Relaxed surfaces of Sr4Ba6V6O25 (P3)

Miller indices refer to the conventional cell with roughly a = 10.3 Å, c = 7.7 Å. A slab's termination, or an adsorbate's site, needn't be the most stable one. Unless it was free, the lattice is the bulk crystal's, which may come from another functional.

A (0001) slab (12 Ba, 50 O, 8 Sr and 12 V atoms), relaxed in r2SCAN with the first 39 atoms held:
82
Lattice="10.2707 0 0 -5.1353 8.8947 0 0 0 31.0544" pbc="T T F"
O 7.144 0.884 12.278
O 2.329 2.266 12.278
O 5.933 5.745 12.278
V 6.305 0.228 13.607
O 4.751 0.93 13.583
V 2.18 3.321 13.607
O 7.09 3.65 13.583
O 0.687 4.182 13.564
O 3.565 4.315 13.583
V 6.921 5.346 13.607
O -1.857 6.209 13.564
O 1.17 7.399 13.564
Sr -1.142 2.052 13.66
Sr 3.929 6.88 13.66
Sr -2.787 8.857 13.66
O 0 0 13.873
O 7.084 0.836 15.001
O 2.318 2.341 15.001
O 6.004 5.717 15.001
Ba 5.135 2.965 15.46
Ba 0 5.93 15.595
O -0.815 3.146 16.105
O 2.819 6.616 16.105
O -2.003 8.028 16.105
O 4.202 1.389 17.429
O 6.967 2.944 17.429
O 4.237 4.562 17.429
Ba 7.575 0.163 17.498
Ba 1.489 2.253 17.498
V -1.685 3.49 17.529
V 2.956 5.691 17.529
Ba 6.342 6.479 17.498
V -1.271 8.609 17.529
O 1.458 4.866 17.772
O -1.65 5.199 17.772
O 0.192 7.724 17.772
O -0.869 2.642 18.761
O 3.282 6.821 18.761
O -2.413 8.326 18.761
Ba 0 5.93 8.183
O -0.594 3.337 8.425
O 2.542 6.712 8.425
O -1.948 7.74 8.425
O 4.086 1.309 9.595
O 7.094 2.884 9.595
O 4.226 4.701 9.595
V -1.595 3.446 9.813
V 2.949 5.791 9.813
V -1.354 8.553 9.813
Ba 7.461 0.221 9.902
Ba 1.596 2.323 9.902
Ba 6.349 6.351 9.902
O 1.494 4.919 10.192
O -1.622 5.142 10.192
O 0.128 7.729 10.192
O -0.823 2.471 10.98
O 3.407 6.946 10.98
O -2.584 8.372 10.98
Ba 5.135 2.965 11.658
Sr 0 5.93 11.982
Ba 5.135 2.965 19.469
Sr 0 5.93 19.838
O 7.059 0.987 19.902
O 2.461 2.288 19.902
O 5.887 5.62 19.902
O 0 0 20.984
Sr -1.153 2.018 21.184
O 0.641 3.965 21.209
O -2.022 6.357 21.209
Sr 3.964 6.888 21.184
O 1.381 7.467 21.209
Sr -2.812 8.884 21.184
V 6.369 0.275 21.315
V 2.189 3.241 21.315
V 6.848 5.378 21.315
O 4.774 0.93 21.404
O 7.078 3.67 21.404
O 3.553 4.295 21.404
O 7.193 0.962 22.622
O 2.372 2.185 22.622
O 5.841 5.748 22.622
Ba 5.135 2.965 23.087

A (10-11) slab (12 Ba, 50 O, 8 Sr and 12 V atoms), relaxed in r2SCAN with the first 36 atoms held:
82
Lattice="10.2707 0 0 5.1353 11.7612 0 0 0 28.5523" pbc="T T F"
O 4.751 6.847 12.037
O 8.417 2.929 12.099
Ba 5.135 9.614 12.125
O 12.588 8.842 12.186
O 3.485 1.055 12.412
V 6.305 6.332 12.514
O 9.455 10.173 12.494
O 9.373 0.349 12.569
O 6.594 0.803 12.629
Sr 12.619 6.166 12.728
O 10.271 6.333 12.864
O 7.084 7.704 13.17
Sr 5.135 2.778 13.287
V 8.586 11.365 13.346
O 6.305 5 13.609
O 6.967 10.887 13.628
O 11.068 2.908 13.719
Sr 9.064 4.671 14.022
Ba 11.759 10.409 14.132
O 3.278 4.1 14.388
O 14.472 9.71 14.645
O 9.402 11.53 14.833
V 1.786 3.475 14.985
Ba 10.271 0.454 15.131
O 3.132 7.138 15.119
Ba 7.575 8.828 15.499
O 8.7 2.681 15.641
O 5.822 2.567 15.714
O 11.14 4.668 15.797
V 3.865 8.51 15.816
O 7.464 0.277 15.995
O 7.954 6.07 16.043
O 1.955 2.177 16.077
Ba 5.135 5.218 16.107
V 7.316 1.944 16.31
O 5.327 7.999 16.579
O 5.813 9.778 7.875
O 8.414 10.659 8.696
Sr 14.354 11.281 8.659
O 4.953 4.564 8.971
V 6.899 10.146 9.146
Ba 4.918 7.132 9.343
O 3.258 2.187 9.354
Ba 7.429 3.822 9.819
O 13.752 9.382 9.761
V 4.12 3.461 10.034
O 10.85 9.211 10.039
O 6.018 11.404 10.024
O 7.992 1.061 10.159
O 12.567 6.978 10.195
O 6.937 8.775 10.196
Ba 4.956 0.044 10.295
V 12.363 8.618 10.512
O 5.483 2.704 10.808
O 7.181 5.966 11.065
O 3.133 4.107 11.253
Ba 1.332 1.993 11.38
Sr 9.1 7.86 11.521
V 8.09 1.261 11.906
O 12.945 9.107 16.909
O 6.972 10.882 16.941
Sr 3.782 0.974 17.341
Ba 11.585 6.677 17.436
O 9.808 0.377 17.714
V 8.05 6.163 17.753
O 7.623 2.19 17.974
Ba 10.351 2.99 18.056
O 4.101 3.478 18.117
O 7.985 7.841 18.072
O 9.475 5.458 18.334
O 3.72 6.269 18.287
Sr 12.722 11.246 18.309
O 6.628 5.483 18.425
V 6.068 11.35 18.351
O 5.557 0.489 18.828
Sr 5.613 7.716 19.013
O 1.822 0.833 19.052
V 3.446 4.74 19.111
O 12.029 4.642 19.171
O 5.487 10.087 19.35
Ba 5.916 2.687 19.815
O 4.246 4.648 20.571

A (10-10) slab (12 Ba, 50 O, 8 Sr and 12 V atoms), relaxed in r2SCAN with the first 43 atoms held:
82
Lattice="7.6948 0 0 0 10.2707 0 0 0 33.3885" pbc="T T F"
O 4.217 7.452 12.231
Ba 5.61 3.928 12.368
O 1.676 1.857 12.638
Ba 3.707 0 12.917
Sr 7.674 0 12.917
O 0.391 4.338 13.102
O 3.114 4.266 13.13
V 5.642 7.315 13.156
V 1.719 3.35 13.501
O 5.884 1.65 13.648
O 5.884 8.812 13.981
O 5.542 6.033 14.285
O 1.696 6.706 14.532
O 1.676 9.584 14.665
O 1.696 3.181 15.197
V 5.642 1.685 15.357
V 1.719 8.09 15.526
O 4.217 0.815 15.701
O 5.542 3.304 15.903
Ba 3.572 5.135 15.882
Ba 7.548 5.135 15.882
O 6.874 0.869 16.205
O 3.114 7.953 16.506
O 0.391 7.942 16.581
Ba 5.61 8.782 16.594
Sr 1.773 1.142 16.795
O 5.542 6.069 17.458
O 1.696 5.52 17.917
O 0.391 3.127 17.963
O 3.114 3.186 18.01
V 1.719 3.966 18.619
Ba 5.61 2.696 18.684
O 1.985 0 18.847
Sr 1.773 7.923 18.884
V 5.642 6.406 19.132
O 6.874 7.548 19.416
O 4.217 7.139 19.714
O 5.884 4.943 20.017
O 1.676 3.965 20.343
Sr 1.773 1.206 20.862
O 6.874 1.854 20.92
O 4.217 2.317 21.126
Ba 5.61 9.064 21.263
Sr 1.807 6.255 8.26
O 5.518 0.542 8.755
O 0.419 8.046 8.989
O 1.708 0.327 9.082
O 3.07 8.086 9.1
V 1.706 9.037 9.641
Ba 5.615 8.244 9.749
O 1.88 4.939 9.977
V 5.64 1.262 10.244
Sr 1.766 2.558 10.215
O 6.948 2.352 10.494
O 4.201 2.04 10.814
O 5.843 10.147 11.301
O 1.639 9.032 11.367
Sr 1.751 6.345 12.009
O 6.883 7.026 12.026
O 1.688 6.983 21.643
Ba 3.701 5.149 21.854
Sr 7.688 5.158 21.928
V 5.64 2.186 22.039
O 3.13 9.4 22.049
O 0.391 9.466 22.02
O 5.85 6.843 22.452
V 1.73 8.496 22.452
O 5.88 3.677 22.851
O 5.554 0.911 23.208
O 1.746 1.368 23.485
O 1.712 4.117 23.472
V 5.695 6.868 24.181
O 1.714 8.484 24.156
V 1.759 2.769 24.487
O 4.34 5.918 24.512
Ba 3.629 10.201 24.615
Ba 7.539 10.236 24.601
O 5.597 8.524 24.737
O 6.971 5.973 24.797
O 0.327 2.516 25.437
O 3.24 2.558 25.365
Ba 5.655 3.826 25.4

A (01-11) slab (12 Ba, 50 O, 8 Sr and 12 V atoms), relaxed in r2SCAN with the first 36 atoms held:
82
Lattice="10.2707 0 0 -5.1353 11.7612 0 0 0 28.2863" pbc="T T F"
V 2.955 10.375 11.945
O -1.955 10.11 12.142
O 4.943 4.735 12.156
O 1.854 6.065 12.314
Sr 5.135 7.263 12.336
O 7.953 0.266 12.358
O -0.798 7.672 12.526
O 4.448 9.695 12.476
V 6.406 3.907 12.552
O 1.571 9.607 12.578
Ba 2.696 3.547 12.821
Ba 5.135 0.095 13.113
O 7.548 4.928 13.298
V -1.786 8.843 13.27
O 6.069 2.575 13.572
O 0.815 0.38 13.719
O -3.278 8.162 13.802
Ba 8.782 1.966 14.189
Sr 1.206 7.718 14.314
O 3.304 1.399 14.589
O 3.965 7.263 14.58
O -0.869 9.475 14.567
V 1.685 1.052 15.022
O 3.127 4.621 15.165
Ba 5.135 9.702 15.155
O 0.869 2.499 15.399
O 6.033 0.176 15.647
Sr -2.348 6.223 15.608
V 3.966 5.987 15.741
O 0 6.333 15.793
O 2.317 9.517 15.99
O 8.812 0.169 16.106
Ba 5.135 2.696 16.12
O 7.942 3.576 16.069
O 5.52 5.441 16.182
O -3.485 11.679 16.323
O 5.888 7.217 8.092
Ba 4.369 9.626 8.575
O 4.855 2.221 8.926
O -1.724 7.578 9.11
O -1.843 11.545 9.192
Ba 4.927 4.776 9.315
V 6.883 7.6 9.397
O 9.816 0.11 9.512
O 0.884 6.877 9.848
V 4.2 0.998 9.914
Sr 7.745 1.096 9.987
O -3.945 9.075 10.078
O 2.474 4.576 10.187
Ba -0.077 9.33 10.188
O 3.676 7.052 10.323
O 2.604 10.212 10.275
O 5.564 0.162 10.569
V 2.218 6.202 10.641
O 6.678 6.343 10.581
Sr -3.762 11.414 10.95
Ba -1.175 5.639 10.982
O 7.223 3.359 11.136
O 3.289 1.502 11.318
V 2.178 11.156 16.454
Sr 1.156 4.586 16.811
O -3.409 8.405 16.943
Ba -1.339 10.366 16.979
O 3.167 6.429 17.212
V 8.155 3.698 17.749
O 4.882 10.012 17.997
Sr 0.162 0.728 18.053
O 3.273 3.576 18.057
O 7.915 5.317 18.14
O 4.225 0.977 18.234
O -0.578 3.098 18.173
O 1.867 11.078 18.178
V 6.195 8.935 18.429
O 6.794 2.859 18.461
Ba 2.88 8.562 18.477
Ba 5.321 5.194 18.903
V 3.317 2.209 19.101
O -2.861 9.795 19.18
O 5.317 7.72 19.319
O 1.806 1.655 19.544
Sr 6.093 1.039 19.672
O 4.391 2.595 20.379
